Relaxed structures: P6/mmm La10Si8O3(10-10) on Pnma PdSi(011)

3 cells of La10Si8O3(10-10) on 4 of PdSi(011), with [1-210] along [100]; the film is strained by +2.3% and +0.5% in the plane and −1.0% along its normal. The learned potential PET-MAD placed the film on the substrate, for up to three pairs of terminations. DFT then relaxed up to 6 Å on each side of the interface, with the rest of the substrate held and the rest of the film rigid, and the same atoms of each slab alone.

The interface (60 La, 18 O, 64 Pd and 112 Si atoms), relaxed in r2SCAN+rVV10:
254
Lattice="11.1984 0 0 0 14.0618 0 0 0 44.8" pbc="T T F"
Si 1.859 0.62 7.185
Si 7.459 0.62 7.185
Si 0.947 4.138 7.192
Si 6.547 4.138 7.192
Si 1.859 7.651 7.185
Si 7.459 7.651 7.185
Si 0.947 11.169 7.192
Si 6.547 11.169 7.192
Pd 2.796 2.75 7.934
Pd 8.395 2.75 7.934
Pd 0.005 6.267 7.929
Pd 5.604 6.267 7.929
Pd 2.796 9.781 7.934
Pd 8.395 9.781 7.934
Pd 0.005 13.298 7.929
Pd 5.604 13.298 7.929
Pd 0.07 2.05 8.214
Pd 5.67 2.05 8.214
Pd 2.732 5.567 8.22
Pd 8.331 5.567 8.22
Pd 0.07 9.081 8.214
Pd 5.67 9.081 8.214
Pd 2.732 12.597 8.22
Pd 8.331 12.597 8.22
Si 3.797 0.632 8.813
Si 9.396 0.632 8.813
Si 4.603 4.146 8.817
Si 10.202 4.146 8.817
Si 3.797 7.663 8.813
Si 9.396 7.663 8.813
Si 4.603 11.177 8.817
Si 10.202 11.177 8.817
Si 1.812 2.096 10.001
Si 7.412 2.096 10.001
Si 0.988 5.612 10
Si 6.587 5.612 10
Si 1.812 9.127 10.001
Si 7.412 9.127 10.001
Si 0.988 12.643 10
Si 6.587 12.643 10
Pd 5.57 0.695 10.767
Pd 11.169 0.695 10.767
Pd 2.829 4.213 10.772
Pd 8.429 4.213 10.772
Pd 5.57 7.725 10.767
Pd 11.169 7.725 10.767
Pd 2.829 11.243 10.772
Pd 8.429 11.243 10.772
Pd 2.793 0.045 11.072
Pd 8.393 0.045 11.072
Pd 0.007 3.559 11.069
Pd 5.607 3.559 11.069
Pd 2.793 7.076 11.072
Pd 8.393 7.076 11.072
Pd 0.007 10.59 11.069
Pd 5.607 10.59 11.069
Si 3.771 2.152 11.846
Si 9.37 2.152 11.846
Si 4.629 5.666 11.848
Si 10.228 5.666 11.848
Si 3.771 9.183 11.846
Si 9.37 9.183 11.846
Si 4.629 12.697 11.848
Si 10.228 12.697 11.848
Si 0.965 0.156 12.934
Si 6.637 0.162 12.932
Si 1.745 3.728 12.918
Si 7.424 3.74 12.941
Si 6.641 7.246 12.934
Si 0.953 7.245 12.975
Si 1.74 10.7 12.956
Si 7.423 10.723 12.965
Pd 11.15 2.249 13.731
Pd 5.602 2.285 13.654
Pd 2.772 5.823 13.733
Pd 2.773 12.785 13.696
Pd 8.467 5.816 13.788
Pd 5.589 9.303 13.766
Pd 11.137 9.285 13.834
Pd 8.45 12.793 13.787
Pd 2.709 1.654 13.938
Pd 5.643 5.231 13.946
Pd 8.389 1.635 14.027
Pd 2.74 8.686 14.017
Pd 8.388 8.677 14.044
Pd 5.635 12.156 13.992
Pd 0.036 5.181 14.071
Pd 0.012 12.157 14.088
Si 4.531 0.231 14.577
Si 3.776 3.767 14.625
Si 9.427 3.76 14.774
Si 4.533 7.269 14.767
Si 3.78 10.758 14.812
Si 10.205 0.185 14.87
Si 9.423 10.74 14.936
Si 10.242 7.27 15
Si 6.696 1.589 15.898
Si 1.696 5.196 16.05
Si 6.626 8.716 16.003
Si 1.713 12.115 16.034
Si 0.835 1.599 16.065
Si 7.545 5.193 16.068
Si 7.495 12.111 16.069
Pd 5.62 3.713 16.247
Pd 2.789 0.211 16.445
Si 0.799 8.605 16.409
Pd 2.729 2.974 16.612
Pd 5.491 10.747 16.639
Pd 5.576 13.532 16.56
Pd 8.491 0.184 16.666
Pd 11.135 3.718 16.65
Pd 5.578 6.507 16.747
Pd 2.772 7.217 16.678
Pd 8.424 7.299 16.682
Pd 8.452 3.014 16.807
Pd 2.715 10.066 16.892
Pd 0.027 13.583 16.975
Pd 8.444 10.14 17.062
Si 4.637 1.646 17.221
Pd 11.147 10.741 17.18
Pd 11.052 6.484 17.317
Si 3.809 4.925 17.45
Si 4.496 8.608 17.633
Si 3.68 12.355 17.63
Si 10.135 1.659 17.982
Si 9.501 12.386 18.186
Si 10.048 8.582 18.282
Si 9.676 4.608 18.359
La 6.552 3.799 19.106
La 6.956 8.444 19.222
La 6.667 13.068 19.187
O 6.242 1.374 19.868
O 6.322 6.113 19.867
O 6.336 10.749 19.886
La 3.829 1.321 19.986
La 3.956 6.354 19.962
La 3.989 10.622 19.997
La 0.28 10.872 20.383
La 0.233 6.173 20.587
Si 9.348 13.02 20.645
Si 9.332 3.937 20.669
Si 9.557 8.539 20.733
La 0.129 1.454 20.818
Si 2.339 3.786 21.646
Si 2.384 8.476 21.739
Si 2.343 13.083 21.686
Si 4.73 3.777 21.797
Si 4.746 13.083 21.846
La 7.056 1.424 21.948
Si 4.815 8.441 21.933
La 7.105 6.096 22.003
La 7.136 10.787 22.022
La 3.503 1.414 23.741
La 9.249 3.765 23.698
La 9.285 8.446 23.708
La 9.263 13.122 23.685
Si 1.143 3.744 23.757
Si 5.954 3.767 23.831
La 3.498 6.088 23.761
Si 1.151 8.433 23.791
La 3.498 10.783 23.782
Si 1.146 13.132 23.775
Si 6.03 8.454 23.906
Si 5.978 13.14 23.853
O 8.944 1.41 24.165
O 8.923 6.105 24.194
O 8.93 10.79 24.197
La 0.039 1.392 25.784
La 7.056 1.429 25.785
Si 2.347 3.744 25.847
Si 4.747 3.765 25.849
La 0.039 6.079 25.784
La 7.056 6.116 25.785
Si 2.347 8.431 25.847
Si 4.747 8.452 25.849
La 0.039 10.767 25.784
La 7.056 10.804 25.785
Si 2.347 13.119 25.847
Si 4.747 13.14 25.849
Si 9.151 3.754 26.957
Si 9.151 8.441 26.957
Si 9.151 13.128 26.957
La 3.55 1.413 27.754
La 3.55 6.1 27.754
La 3.55 10.787 27.754
O 0.743 1.413 28.5
O 6.341 1.412 28.5
La 0.756 3.756 28.499
La 6.353 3.756 28.494
O 0.743 6.1 28.5
O 6.341 6.099 28.5
La 0.756 8.444 28.499
La 6.353 8.443 28.494
O 0.743 10.787 28.5
O 6.341 10.787 28.5
La 0.756 13.131 28.499
La 6.353 13.131 28.494
La 9.148 1.414 29.24
La 9.148 6.101 29.24
La 9.148 10.788 29.24
Si 3.551 3.756 30.036
Si 3.551 8.443 30.036
Si 3.551 13.13 30.036
Si 7.946 3.75 31.145
Si 10.348 3.766 31.146
Si 7.946 8.437 31.145
Si 10.348 8.454 31.146
Si 7.946 13.125 31.145
Si 10.348 13.141 31.146
La 1.452 1.435 31.209
La 5.646 1.391 31.208
La 1.452 6.123 31.209
La 5.646 6.078 31.208
La 1.452 10.81 31.209
La 5.646 10.765 31.208
Si 0.44 3.761 33.144
La 3.581 3.758 33.078
Si 0.44 8.449 33.144
La 3.581 8.445 33.078
Si 0.44 13.136 33.144
La 3.581 13.133 33.078
O 3.827 1.413 33.203
La 9.147 1.411 33.203
O 3.827 6.101 33.203
La 9.147 6.098 33.203
O 3.827 10.788 33.203
La 9.147 10.786 33.203
Si 6.785 3.75 33.253
Si 6.785 8.437 33.253
Si 6.785 13.124 33.253
La 1.514 1.416 35.088
La 1.514 6.103 35.088
La 1.514 10.791 35.088
La 5.5 1.414 35.194
Si 10.406 3.755 35.231
La 5.5 6.101 35.194
Si 10.406 8.443 35.231
La 5.5 10.789 35.194
Si 10.406 13.13 35.231
Si 7.982 3.752 35.36
Si 7.982 8.44 35.36
Si 7.982 13.127 35.36
Si 3.489 3.756 36.107
Si 3.489 8.443 36.107
Si 3.489 13.131 36.107
La 9.441 1.412 36.969
La 9.441 6.1 36.969
La 9.441 10.787 36.969
O 0.498 1.407 37.599
O 0.498 6.095 37.599
O 0.498 10.782 37.599
La 1.091 3.763 37.76
La 1.091 8.45 37.76
La 1.091 13.137 37.76

The strained slab of P6/mmm La10Si8O3(10-10) alone (60 La, 18 O and 48 Si atoms), relaxed in r2SCAN+rVV10:
126
Lattice="11.1984 0 0 0 14.0618 0 0 0 32" pbc="T T F"
La 6.606 3.699 6.682
La 6.606 8.389 6.683
La 6.605 13.075 6.683
O 6.056 1.356 6.972
O 6.056 6.043 6.972
O 6.056 10.729 6.972
La 3.75 1.356 7.502
La 3.754 6.043 7.501
La 3.751 10.73 7.502
Si 8.973 3.698 8.394
Si 8.975 8.389 8.394
Si 8.973 13.073 8.395
Si 2.258 3.698 9.138
Si 2.258 8.385 9.138
Si 2.258 13.073 9.139
Si 4.7 3.7 9.243
Si 4.699 8.388 9.243
Si 4.699 13.074 9.243
La 11.097 1.354 9.285
La 11.1 6.042 9.279
La 11.097 10.729 9.285
La 7.014 1.357 9.431
La 7.015 6.044 9.433
La 7.014 10.732 9.432
La 3.458 1.355 11.297
Si 1.047 3.696 11.26
La 3.458 6.043 11.296
Si 1.047 8.38 11.26
La 3.458 10.73 11.297
Si 1.048 13.068 11.261
O 9.026 1.355 11.449
Si 5.875 3.703 11.361
La 9.08 3.7 11.386
O 9.012 6.043 11.45
Si 5.875 8.392 11.361
La 9.08 8.386 11.386
Si 5.875 13.079 11.361
La 9.079 13.074 11.386
O 9.023 10.73 11.453
La 11.135 1.337 13.302
La 6.954 1.373 13.302
La 11.135 6.024 13.302
La 6.954 6.061 13.302
La 6.954 10.748 13.302
La 11.135 10.711 13.302
Si 2.245 3.688 13.364
Si 4.645 3.71 13.367
Si 2.245 8.376 13.364
Si 4.645 8.397 13.367
Si 2.245 13.063 13.364
Si 4.645 13.084 13.367
Si 9.049 3.698 14.475
Si 9.049 8.385 14.475
Si 9.049 13.073 14.475
La 3.448 1.357 15.271
La 3.448 6.045 15.271
La 3.448 10.732 15.271
O 0.641 1.357 16.018
O 6.239 1.357 16.017
La 0.654 3.701 16.017
La 6.251 3.701 16.012
O 0.641 6.044 16.018
O 6.239 6.044 16.017
La 0.654 8.388 16.017
La 6.251 8.388 16.012
O 0.641 10.732 16.018
O 6.239 10.731 16.017
La 0.654 13.076 16.017
La 6.251 13.075 16.012
La 9.046 1.358 16.758
La 9.046 6.046 16.758
La 9.046 10.733 16.758
Si 3.449 3.7 17.554
Si 3.449 8.387 17.554
Si 3.449 13.075 17.554
La 5.544 1.335 18.725
La 1.35 1.38 18.726
Si 7.844 3.695 18.663
Si 10.245 3.711 18.663
La 5.544 6.022 18.725
La 1.35 6.067 18.726
Si 7.844 8.382 18.663
Si 10.245 8.398 18.663
La 5.544 10.709 18.725
La 1.35 10.755 18.726
Si 7.844 13.069 18.663
Si 10.245 13.085 18.663
La 3.479 3.703 20.595
La 3.479 8.39 20.595
La 3.479 13.077 20.595
O 3.725 1.358 20.721
La 9.045 1.355 20.721
Si 0.338 3.706 20.661
O 3.725 6.045 20.721
La 9.045 6.043 20.721
Si 0.338 8.393 20.661
O 3.725 10.732 20.721
La 9.045 10.73 20.721
Si 0.338 13.081 20.661
Si 6.683 3.694 20.771
Si 6.683 8.382 20.771
Si 6.683 13.069 20.771
La 1.411 1.361 22.605
La 1.411 6.048 22.605
La 1.411 10.735 22.605
La 5.398 1.358 22.712
Si 10.304 3.7 22.748
La 5.398 6.046 22.712
Si 10.304 8.387 22.748
La 5.398 10.733 22.712
Si 10.304 13.074 22.748
Si 7.88 3.697 22.878
Si 7.88 8.384 22.878
Si 7.88 13.071 22.878
Si 3.387 3.701 23.625
Si 3.387 8.388 23.625
Si 3.387 13.075 23.625
La 9.339 1.357 24.486
La 9.339 6.044 24.486
La 9.339 10.731 24.486
O 0.396 1.352 25.116
O 0.396 6.039 25.116
O 0.396 10.726 25.116
La 0.989 3.707 25.278
La 0.989 8.395 25.278
La 0.989 13.082 25.278
